Relaxed structures from a DFT study of these cases:
- an O vacancy with added 2 H near the interface of amorphous HfO2 on amorphous InGaZn4O7
- an O vacancy near the interface of amorphous HfO2 on amorphous InGaZn4O7

They can include metastable forms and reference structures, such as a clean host or a free molecule. Learned potentials proposed many of the starting structures, and made any amorphous part.

A periodic cell (Ga11H2Hf40In11O156Zn44, charge +2), relaxed in r2SCAN:
264
Lattice="11 0 0 0 11 0 0 0 26.5684" pbc="T T T"
O 4.411 8.612 0.093
O 10.957 7.118 0.547
O 2.974 6.462 0.618
In 1.48 2.521 0.864
O 6.783 8.984 0.907
O 9.722 9.498 0.877
Zn 7.329 7.118 1.107
Zn 0.153 10.796 1.052
O 6.173 5.555 1.312
Zn 2.863 8.376 1.368
O 1.876 9.979 1.422
Zn 5.879 1.808 1.454
O 1.299 4.49 1.479
O 5.164 10.987 1.521
In 7.992 10.531 1.573
Zn 4.405 5.986 1.942
O 10.849 1.58 2.024
Zn 3.321 0.055 2.169
Zn 10.163 7.915 2.182
O 7.78 1.456 2.299
O 2.613 1.85 2.5
Zn 5.544 9.172 2.484
O 5.358 3.264 2.594
O 8.878 4.13 2.675
Zn 6.903 4.365 2.699
Ga 9.284 2.367 2.766
O 8.412 7.251 2.784
O 4.246 7.82 2.805
Zn 1.448 5.183 3.236
O 3.428 5.452 3.62
O 7.041 9.967 3.588
Zn 0.962 1.832 3.73
O 0.085 6.506 3.667
In 3.705 3.222 3.761
O 10.235 9.168 3.933
O 3.978 10.551 4.025
In 9.023 5.696 4.126
Zn 5.77 0.222 4.413
O 1.688 3.527 4.45
Zn 8.172 8.639 4.4
O 9.921 1.871 4.511
Ga 3.667 7.123 4.494
O 7.063 4.867 4.633
O 2.183 8.336 4.595
Zn 10.081 10.936 4.711
Ga 0.388 7.948 4.787
O 1.25 0.291 5.102
O 4.995 2.051 5.055
Ga 2.715 10.027 5.188
Zn 6.33 3.356 5.482
O 8.236 7.189 5.676
O 5.019 7.387 5.7
Zn 0.981 4.646 5.937
O 9.992 4.931 5.879
Zn 9.505 3.037 6.104
Zn 6.492 6.137 6.084
O 8.88 10.458 6.159
O 2.246 6.026 6.393
O 5.974 10.85 6.429
O 0.045 7.937 6.59
Ga 1.155 1.317 6.661
Zn 5.321 8.984 6.75
Zn 4.63 1.305 6.793
O 7.717 2.416 6.79
O 0.39 2.939 6.941
O 5.327 4.495 6.902
O 3.266 9.511 6.912
Ga 7.644 0.506 6.998
In 9.433 6.548 7.322
O 2.82 1.138 7.448
Zn 3.669 5.269 7.443
Zn 10.13 9.546 7.351
Zn 1.907 7.582 7.603
O 0.185 0.186 7.764
O 7.612 5.493 7.993
In 6.562 3.625 8.431
O 6.305 8.335 8.351
Ga 2.602 10.428 8.486
O 5.182 2.011 8.561
Zn 0.603 3.877 8.701
O 10.692 5.592 8.743
O 7.65 0.252 8.829
O 3.502 6.865 8.848
O 9.345 8.377 8.755
O 2.562 4.105 8.933
O 1.497 8.992 8.941
Zn 3.267 2.318 9.226
Zn 4.597 8.34 9.44
Ga 0.214 0.897 9.47
Zn 5.717 0.499 9.605
In 6.702 6.435 9.596
O 4.161 10.232 9.642
O 10.643 2.574 9.791
In 7.641 9.311 9.831
O 2.018 0.744 9.881
O 5.324 4.864 10.077
In 10.865 8.89 10.27
In 3.267 5.488 10.414
O 10.113 10.848 10.447
Zn 8.162 1.311 10.548
O 7.317 3.087 10.46
Ga 10.26 5.903 10.474
O 8.407 6.116 10.876
O 6.037 7.969 10.853
O 3.968 2.096 11.149
O 0.481 7.116 11.153
O 6.759 10.96 11.187
Zn 5.518 3.333 11.383
O 8.884 8.86 11.508
In 3.337 10.988 11.535
Zn 8.382 4.269 11.622
Zn 10.696 2.608 11.728
O 10.395 4.535 11.716
O 1.665 9.806 12.039
O 2.251 4.639 12.122
O 3.706 6.824 12.103
Zn 2.051 7.932 12.201
Zn 2.557 2.766 12.286
H 4.588 9.405 12.296
Zn 9.388 10.588 12.282
O 9.079 1.564 12.366
Zn 8.278 7.363 12.546
Ga 5.147 7.927 12.566
O 0.95 1.848 12.965
Zn 0.53 5.465 13.074
Zn 6.295 10.889 13.062
O 5.074 3.948 13.23
O 4.341 0.441 13.424
O 6.512 6.981 13.405
Zn 3.546 5.277 13.489
O 8.183 4.15 13.551
Zn 1.03 10.647 13.746
O 1.42 7.103 13.824
O 9.513 6.682 13.897
O 10.152 9.9 13.919
O 6.754 1.666 13.96
Ga 8.445 2.357 13.973
Zn 6.461 5.056 13.967
H 2.859 1.521 14.242
O 7.077 9.57 14.273
O 2.949 2.486 14.358
Zn 10.766 8.053 14.398
O 10.92 4.343 14.608
O 4.492 8.178 14.658
Hf 5.023 2.246 14.758
Hf 0.754 2.532 14.995
O 2.232 9.577 14.955
Zn 4.124 10.163 14.956
O 9.699 1.857 15.258
Hf 9.237 5.25 15.332
O 3.096 5.585 15.333
Hf 8.713 10.145 15.424
O 1.062 0.664 15.501
Hf 2.572 7.569 15.537
Hf 6.454 7.803 15.515
O 7.215 5.869 15.61
O 5.086 3.743 16.044
O 4.815 0.729 16.105
O 8.42 8.283 16.129
O 8.133 3.722 16.219
O 0.663 7.824 16.221
O 7.65 0.528 16.434
O 10.273 9.893 16.636
O 1.727 3.232 16.663
Hf 1.334 10.212 16.909
O 5.35 6.636 16.984
O 5.855 9.155 16.953
Hf 3.308 4.544 17.102
O 9.756 5.981 17.116
O 2.935 8.801 17.229
Hf 8.746 2.094 17.331
Hf 6.606 4.756 17.415
Hf 10.134 7.952 17.554
Hf 5.938 0.103 17.697
O 1.99 0.684 18.039
O 10.238 3.488 18.107
O 2.88 6.232 18.12
O 10.247 0.986 18.249
Hf 4.494 7.965 18.217
O 7.29 2.986 18.411
Hf 0.934 2.277 18.485
O 4.861 4.315 18.462
O 0.366 9.347 18.706
O 7.677 5.868 18.753
O 7.623 0.452 18.914
O 8.736 8.716 18.894
O 4.842 9.912 18.983
O 2.338 3.815 19.071
O 5.138 1.516 19.186
Hf 9.565 5.119 19.198
O 0.195 6.764 19.2
Hf 9.423 10.619 19.586
O 5.653 7.43 19.827
Hf 1.825 5.68 20.001
Hf 4.213 3.254 20.068
Hf 7.68 7.713 20.296
Hf 7.258 2.058 20.395
Hf 1.151 8.845 20.444
O 0.712 2.012 20.491
O 8.682 3.699 20.469
O 2.803 7.565 20.47
Hf 4.408 0.019 20.559
O 2.447 10.361 20.569
O 0.006 4.672 20.703
O 9.057 1.181 20.827
O 9.013 6.436 20.926
O 5.895 3.481 21.09
O 3.5 4.957 21.134
O 10.925 10.401 21.069
O 3.383 1.709 21.187
O 8.392 9.552 21.265
O 6.223 0.525 21.396
Hf 10.122 2.779 21.551
Hf 4.706 7.43 21.669
Hf 1.631 0.76 21.877
O 4.729 9.486 21.889
O 6.731 8.017 22.149
O 10.976 8.023 22.052
O 1.406 5.985 22.275
Hf 10.214 5.924 22.482
O 5.715 5.917 22.601
O 7.76 2.524 22.653
Hf 6.615 10.062 22.729
O 10.862 1.181 22.941
O 1.695 3.232 22.922
Hf 9.909 9.901 22.856
Hf 6.525 4.11 22.986
O 1.673 9.732 23
Hf 2.91 4.673 23.099
O 10.29 3.978 23.193
O 3.555 7.335 23.334
O 8.258 5.514 23.422
Hf 1.524 7.719 23.493
O 8.302 10.917 23.55
O 4.6 3.514 23.623
O 2.385 1.007 23.806
O 8.846 8.297 23.778
Hf 7.123 7.107 24.098
O 5.728 0.605 24.213
Hf 0.53 2.474 24.515
O 10.932 6.726 24.466
O 6.065 8.91 24.49
Hf 7.742 1.532 24.647
O 10.806 9.68 24.733
O 2.429 5.706 24.806
Hf 4.071 1.914 24.865
Zn 9.138 4.164 24.9
O 7.193 3.605 24.968
Hf 1.866 10.441 25.03
O 9.541 2.112 25.087
O 5.612 6.112 25.222
O 2.145 8.416 25.306
Hf 3.923 7.157 25.438
O 2.396 2.941 25.593
O 10.977 4.121 25.736
Hf 9.851 8.119 25.654
O 3.679 0.053 25.778
O 8.187 7.024 25.909
O 0.818 0.898 26.05
Hf 5.567 10.198 26.057
O 7.295 0.39 26.298
Zn 5.927 4.415 26.27
O 5.135 2.615 26.381
Hf 1.1 5.645 26.403

A periodic cell (Ga11H2Hf40In11O156Zn44, charge +2), relaxed in r2SCAN:
264
Lattice="11 0 0 0 11 0 0 0 26.5684" pbc="T T T"
O 4.416 8.623 0.094
O 2.975 6.47 0.627
O 10.962 7.131 0.559
In 1.468 2.548 0.852
O 6.783 8.986 0.909
O 9.717 9.504 0.896
Zn 0.13 10.82 1.042
Zn 7.328 7.122 1.108
O 6.17 5.561 1.312
O 1.886 10.002 1.3
Zn 2.863 8.383 1.369
Zn 5.878 1.82 1.46
O 1.298 4.508 1.48
O 5.176 10.995 1.519
In 7.986 10.531 1.593
Zn 4.401 5.979 1.95
O 10.832 1.593 2.019
Zn 3.317 0.07 2.114
Zn 10.148 7.918 2.188
O 7.763 1.458 2.315
O 2.601 1.855 2.478
Zn 5.534 9.165 2.478
O 5.337 3.283 2.58
O 8.866 4.133 2.671
Zn 6.892 4.369 2.699
Ga 9.27 2.372 2.771
O 8.399 7.255 2.789
O 4.231 7.819 2.804
Zn 1.435 5.184 3.242
O 3.415 5.449 3.62
O 7.028 9.961 3.585
Zn 0.951 1.832 3.71
O 0.067 6.5 3.668
In 3.689 3.22 3.753
O 10.226 9.165 3.933
O 3.955 10.554 3.979
In 9.006 5.698 4.125
Zn 5.75 0.22 4.385
O 1.675 3.519 4.448
Zn 8.16 8.646 4.418
O 9.908 1.869 4.512
Ga 3.647 7.117 4.495
O 7.051 4.861 4.632
O 2.163 8.333 4.567
Zn 10.066 10.935 4.71
Ga 0.372 7.94 4.785
O 4.987 2.043 5.028
O 1.231 0.287 5.069
Ga 2.699 10.027 5.148
Zn 6.315 3.348 5.474
O 8.215 7.184 5.676
O 5.003 7.379 5.695
Zn 0.963 4.642 5.936
O 9.974 4.926 5.873
Zn 9.485 3.035 6.104
Zn 6.472 6.128 6.082
O 8.844 10.431 6.135
O 2.234 6.023 6.381
O 5.955 10.837 6.403
Ga 1.132 1.322 6.623
O 0.022 7.921 6.585
Zn 5.306 8.976 6.741
Zn 4.616 1.289 6.761
O 7.699 2.403 6.779
O 0.373 2.94 6.938
O 5.301 4.485 6.888
O 3.256 9.511 6.867
Ga 7.62 0.492 6.983
In 9.409 6.536 7.319
Zn 10.1 9.53 7.336
O 2.801 1.136 7.394
Zn 3.649 5.264 7.451
Zn 1.874 7.557 7.604
O 0.137 0.193 7.709
O 7.588 5.486 7.984
O 6.277 8.328 8.348
In 6.537 3.616 8.418
Ga 2.574 10.422 8.416
O 5.165 1.993 8.526
Zn 0.592 3.858 8.708
O 10.67 5.569 8.727
O 9.316 8.364 8.743
O 7.624 0.236 8.814
O 2.548 4.113 8.927
O 3.466 6.86 8.856
O 1.462 9 8.895
Zn 3.262 2.333 9.175
Ga 0.153 0.897 9.416
Zn 4.578 8.326 9.443
Zn 5.679 0.497 9.602
In 6.688 6.418 9.598
O 4.117 10.221 9.603
O 1.97 0.763 9.79
O 10.616 2.569 9.8
In 7.613 9.3 9.826
O 5.304 4.85 10.049
In 10.848 8.875 10.25
O 7.3 3.077 10.435
In 3.265 5.487 10.434
O 10.091 10.828 10.411
Zn 8.126 1.294 10.516
Ga 10.247 5.861 10.462
O 8.397 6.078 10.876
O 6.016 7.945 10.854
O 3.978 2.075 11.097
O 0.463 7.091 11.113
O 6.713 10.939 11.172
In 3.196 0.01 11.402
Zn 5.525 3.335 11.384
O 8.873 8.843 11.499
Zn 8.383 4.222 11.621
O 10.388 4.494 11.713
Zn 10.714 2.558 11.756
O 1.622 9.772 11.981
O 2.23 4.647 12.11
O 3.7 6.843 12.124
Zn 2.038 7.908 12.123
O 9.036 1.544 12.31
Zn 2.614 2.757 12.285
H 4.732 9.473 12.344
Zn 9.372 10.575 12.257
Zn 8.293 7.329 12.521
Ga 5.143 7.938 12.595
O 1.029 1.74 12.91
Zn 6.183 10.81 13.042
Zn 0.494 5.461 13.057
O 5.123 4.029 13.188
O 4.1 0.475 13.367
O 6.55 7.031 13.429
O 8.181 4.088 13.556
Zn 3.512 5.174 13.558
Zn 1.004 10.781 13.698
O 6.53 1.658 13.828
O 1.364 7.146 13.776
Ga 8.274 2.263 13.891
O 9.564 6.619 13.851
O 10.179 9.941 13.896
H 3.504 10.896 13.895
Zn 6.498 5.082 13.971
O 3 2.898 14.267
O 7.095 9.636 14.293
Zn 10.69 8.1 14.352
O 10.954 4.226 14.604
O 4.507 8.175 14.65
Hf 4.862 2.304 14.773
O 2.328 9.808 14.891
Hf 1.142 2.639 14.956
O 9.326 1.519 15.197
Hf 9.294 5.211 15.321
O 3.087 5.707 15.398
Hf 2.556 7.672 15.365
Hf 8.716 10.333 15.394
Hf 6.538 7.828 15.507
O 0.913 0.818 15.559
O 7.281 5.878 15.605
Zn 4.239 9.96 15.683
O 5.118 3.808 16.04
O 8.45 8.345 16.099
O 4.749 0.809 16.156
O 8.203 3.741 16.234
O 0.678 8.027 16.155
O 7.536 0.495 16.562
O 1.899 3.273 16.729
O 10.206 9.996 16.672
O 5.768 9.215 16.879
Hf 1.275 10.278 16.85
O 5.439 6.645 17.027
O 9.849 6.034 17.051
O 3 8.855 17.106
Hf 3.387 4.647 17.157
Hf 8.761 2.075 17.262
Hf 6.656 4.742 17.409
Hf 10.119 8.014 17.501
Hf 5.919 0.178 17.79
O 1.969 0.689 18.036
O 10.3 3.526 18.037
Hf 4.48 7.913 18.233
O 10.215 1.041 18.3
O 2.987 6.306 18.255
O 7.278 2.898 18.364
Hf 0.949 2.306 18.496
O 4.915 4.314 18.494
O 7.75 5.837 18.717
O 0.396 9.357 18.661
O 8.767 8.7 18.906
O 7.568 0.364 19.035
O 4.831 9.893 19.002
O 2.359 3.864 19.125
O 5.116 1.525 19.221
Hf 9.634 5.131 19.172
O 0.24 6.774 19.217
Hf 9.414 10.628 19.601
O 5.678 7.428 19.832
Hf 4.221 3.271 20.105
Hf 1.835 5.694 20.086
Hf 7.707 7.721 20.32
Hf 7.278 2.05 20.4
O 8.723 3.672 20.394
Hf 1.138 8.848 20.418
O 0.716 2.021 20.494
Hf 4.403 0.003 20.592
O 2.793 7.591 20.562
O 2.445 10.363 20.591
O 0.016 4.68 20.719
O 9.061 1.167 20.863
O 9.019 6.421 20.935
O 5.926 3.483 21.1
O 10.93 10.394 21.066
O 3.392 1.712 21.21
O 3.55 4.984 21.184
O 8.408 9.543 21.281
O 6.211 0.546 21.435
Hf 10.117 2.785 21.558
Hf 4.726 7.418 21.684
Hf 1.633 0.769 21.893
O 4.742 9.477 21.91
O 10.997 8.012 22.046
O 6.745 8.022 22.16
O 1.425 5.965 22.298
Hf 10.22 5.936 22.503
O 7.82 2.554 22.645
O 5.758 5.92 22.622
Hf 6.635 10.069 22.737
O 10.866 1.184 22.945
O 1.713 3.216 22.912
Hf 9.94 9.902 22.873
Hf 6.547 4.108 22.996
O 1.639 9.747 23.034
Hf 2.925 4.655 23.134
O 10.312 3.984 23.198
O 8.286 5.514 23.445
O 3.589 7.339 23.356
Hf 1.559 7.726 23.48
O 4.623 3.507 23.625
O 8.324 10.919 23.555
O 2.384 1 23.829
O 8.878 8.287 23.776
Hf 7.139 7.11 24.108
O 5.751 0.61 24.224
Hf 0.544 2.476 24.512
O 10.963 6.741 24.474
O 6.098 8.918 24.5
Hf 7.764 1.528 24.659
O 2.451 5.704 24.82
O 10.793 9.715 24.776
Hf 4.082 1.91 24.869
Zn 9.155 4.163 24.907
O 7.204 3.599 24.973
O 9.557 2.119 25.096
Hf 1.868 10.44 25.078
O 5.627 6.117 25.233
O 2.147 8.407 25.305
Hf 3.936 7.157 25.452
O 2.414 2.956 25.58
O 10.997 4.126 25.741
Hf 9.865 8.128 25.663
O 3.7 0.059 25.783
O 8.199 7.036 25.918
O 0.822 0.928 26.059
Hf 5.587 10.203 26.06
O 7.32 0.392 26.305
Zn 5.934 4.415 26.273
O 5.143 2.617 26.383
Hf 1.107 5.665 26.403

A periodic cell (Ga11H2Hf40In11O156Zn44, charge +2), relaxed in r2SCAN:
264
Lattice="11 0 0 0 11 0 0 0 26.5684" pbc="T T T"
O 4.417 8.618 0.068
O 2.971 6.463 0.617
O 10.957 7.128 0.56
In 1.477 2.549 0.843
O 6.781 8.984 0.898
O 9.715 9.503 0.899
Zn 0.126 10.82 1.038
Zn 7.327 7.12 1.106
O 6.171 5.557 1.313
Zn 2.861 8.382 1.34
O 1.885 10.001 1.289
Zn 5.879 1.817 1.45
O 1.301 4.506 1.473
O 5.179 10.992 1.51
In 7.982 10.531 1.582
Zn 4.396 5.969 1.934
O 10.837 1.593 2.014
Zn 3.319 0.066 2.099
Zn 10.147 7.915 2.189
O 7.763 1.456 2.312
O 2.606 1.851 2.47
Zn 5.537 9.17 2.468
O 5.344 3.273 2.586
O 8.867 4.126 2.674
Zn 6.894 4.364 2.7
Ga 9.272 2.364 2.768
O 8.398 7.247 2.791
O 4.237 7.818 2.776
Zn 1.439 5.175 3.238
O 3.418 5.448 3.617
O 7.035 9.954 3.582
Zn 0.955 1.823 3.703
O 0.07 6.484 3.672
In 3.692 3.213 3.751
O 10.239 9.149 3.933
O 3.963 10.539 3.961
In 9.007 5.689 4.127
Zn 5.753 0.216 4.377
O 1.679 3.51 4.443
Zn 8.163 8.636 4.419
O 9.912 1.853 4.508
Ga 3.676 7.126 4.462
O 7.05 4.849 4.637
O 2.176 8.315 4.577
Zn 10.078 10.919 4.703
Ga 0.384 7.922 4.787
O 4.982 2.034 5.034
O 1.246 0.279 5.063
Ga 2.712 10.017 5.138
Zn 6.315 3.336 5.478
O 8.218 7.171 5.682
O 5.012 7.37 5.682
Zn 0.952 4.615 5.935
O 9.968 4.905 5.874
Zn 9.484 3.015 6.1
Zn 6.476 6.116 6.086
O 8.862 10.413 6.133
O 2.209 5.974 6.433
O 5.968 10.827 6.39
Ga 1.145 1.305 6.621
O 0.025 7.896 6.584
Zn 5.324 8.965 6.731
Zn 4.622 1.267 6.766
O 7.702 2.386 6.779
O 0.37 2.914 6.941
O 5.314 4.472 6.906
O 3.293 9.529 6.852
Ga 7.632 0.474 6.971
In 9.415 6.514 7.323
Zn 10.113 9.508 7.338
O 2.808 1.134 7.409
Zn 3.655 5.233 7.457
Zn 1.844 7.496 7.637
O 0.165 0.162 7.709
O 7.604 5.456 8.001
O 6.301 8.303 8.332
In 6.549 3.588 8.429
Ga 2.588 10.397 8.403
O 5.175 1.967 8.536
Zn 0.603 3.833 8.708
O 10.685 5.546 8.731
O 7.639 0.211 8.798
O 9.347 8.339 8.75
O 3.484 6.828 8.861
O 1.481 8.972 8.888
O 2.556 4.074 8.967
Zn 3.28 2.294 9.201
Ga 0.17 0.87 9.413
Zn 4.605 8.296 9.418
Zn 5.699 0.469 9.604
In 6.71 6.382 9.617
O 4.133 10.189 9.595
O 1.983 0.723 9.803
O 10.625 2.539 9.8
In 7.646 9.271 9.809
O 5.32 4.817 10.086
In 10.885 8.859 10.273
O 7.316 3.044 10.446
In 3.28 5.466 10.441
O 10.085 10.81 10.397
Zn 8.18 1.272 10.489
Ga 10.272 5.833 10.47
O 6.04 7.924 10.84
O 8.421 6.048 10.893
O 4.005 2.011 11.131
O 0.493 7.056 11.11
O 6.763 10.922 11.152
Zn 5.539 3.296 11.416
In 3.188 10.915 11.398
O 8.897 8.814 11.497
Zn 8.412 4.186 11.619
O 10.422 4.464 11.72
Zn 10.738 2.527 11.758
O 1.573 9.713 11.957
O 3.726 6.839 12.122
Zn 2.621 2.76 12.247
O 2.269 4.634 12.156
Zn 2.033 7.863 12.17
O 9.065 1.522 12.318
H 4.797 9.474 12.29
Zn 9.389 10.548 12.255
Zn 8.329 7.309 12.537
Ga 5.167 7.948 12.58
O 1.064 1.704 12.896
Zn 6.288 10.843 13.01
Zn 0.488 5.432 13.102
O 5.139 4.043 13.231
O 4.052 0.247 13.367
O 6.562 7.043 13.43
Zn 3.561 5.273 13.537
O 8.201 4.073 13.555
H 3.491 0.986 13.692
Zn 1.006 10.73 13.707
O 6.57 1.668 13.806
O 1.382 7.098 13.813
Ga 8.33 2.251 13.907
O 9.585 6.579 13.868
O 10.174 9.905 13.897
Zn 6.544 5.112 13.96
O 3.106 2.6 14.243
O 7.096 9.645 14.288
Zn 10.71 8.068 14.388
O 10.969 4.164 14.621
O 4.478 8.211 14.628
Hf 5.003 2.406 14.839
O 2.172 9.697 14.947
Hf 1.2 2.591 14.957
O 9.349 1.491 15.22
Zn 4.132 10.132 15.157
Hf 9.3 5.162 15.337
O 3.108 5.672 15.387
Hf 8.728 10.32 15.398
Hf 2.541 7.648 15.46
Hf 6.519 7.843 15.517
O 0.931 0.804 15.579
O 7.298 5.886 15.615
O 4.759 0.797 16.079
O 5.162 3.869 16.094
O 8.428 8.342 16.107
O 8.172 3.701 16.221
O 0.642 7.893 16.198
O 7.505 0.502 16.516
O 1.942 3.268 16.705
O 10.225 9.945 16.654
O 5.762 9.207 16.885
Hf 1.281 10.252 16.9
O 5.417 6.652 17.002
O 9.792 5.991 17.075
Hf 3.392 4.679 17.189
O 2.937 8.835 17.169
Hf 8.731 2.046 17.303
Hf 6.672 4.789 17.436
Hf 10.091 7.981 17.517
Hf 5.877 0.148 17.719
O 1.984 0.689 18.049
O 10.283 3.506 18.06
O 2.959 6.325 18.247
Hf 4.497 7.983 18.194
O 10.233 1.011 18.274
O 7.306 2.989 18.406
Hf 0.952 2.304 18.483
O 4.927 4.359 18.517
O 0.368 9.337 18.683
O 7.741 5.914 18.763
O 8.732 8.723 18.901
O 7.592 0.453 18.956
O 4.835 9.907 19.005
O 2.359 3.872 19.105
O 5.103 1.537 19.184
Hf 9.627 5.128 19.19
O 0.2 6.741 19.197
Hf 9.399 10.633 19.603
O 5.644 7.436 19.823
Hf 4.22 3.276 20.096
Hf 1.819 5.701 20.082
Hf 7.688 7.696 20.291
Hf 7.279 2.078 20.4
O 8.715 3.704 20.449
Hf 1.14 8.874 20.441
O 0.724 2.019 20.476
Hf 4.41 0.027 20.583
O 2.755 7.583 20.601
O 2.448 10.381 20.599
O 0.024 4.67 20.714
O 9.063 1.194 20.845
O 9.024 6.435 20.949
O 5.912 3.491 21.103
O 10.919 10.411 21.069
O 3.401 1.725 21.216
O 3.518 4.966 21.19
O 8.394 9.561 21.276
O 6.226 0.546 21.403
Hf 10.14 2.795 21.554
Hf 4.717 7.426 21.677
Hf 1.636 0.788 21.9
O 4.747 9.488 21.894
O 10.998 8.016 22.045
O 6.745 8.016 22.142
O 1.403 5.949 22.312
Hf 10.2 5.945 22.522
O 5.746 5.926 22.613
O 7.778 2.541 22.659
Hf 6.65 10.06 22.702
O 10.856 1.182 22.944
O 1.672 3.175 22.878
Hf 9.943 9.902 22.874
Hf 6.527 4.112 23.003
O 1.623 9.747 23.032
Hf 2.883 4.62 23.126
O 10.296 3.986 23.203
O 3.59 7.364 23.36
O 8.27 5.509 23.454
Hf 1.56 7.719 23.474
O 4.601 3.508 23.624
O 8.321 10.911 23.556
O 2.389 0.991 23.832
O 8.888 8.271 23.762
Hf 7.134 7.116 24.099
O 5.739 0.623 24.219
Hf 0.518 2.471 24.517
O 10.96 6.741 24.479
O 6.115 8.931 24.48
Hf 7.749 1.526 24.643
O 2.442 5.702 24.804
O 10.781 9.724 24.784
Hf 4.079 1.904 24.866
Zn 9.136 4.162 24.914
O 7.188 3.595 24.98
O 9.542 2.117 25.101
Hf 1.863 10.435 25.078
O 5.628 6.116 25.227
O 2.132 8.4 25.307
Hf 3.932 7.145 25.439
O 2.395 2.968 25.554
O 10.98 4.13 25.741
Hf 9.863 8.128 25.662
O 3.694 0.058 25.788
O 8.194 7.044 25.913
Hf 5.586 10.202 26.043
O 0.819 0.93 26.058
O 7.307 0.397 26.3
Zn 5.926 4.414 26.276
O 5.114 2.626 26.391
Hf 1.099 5.664 26.393
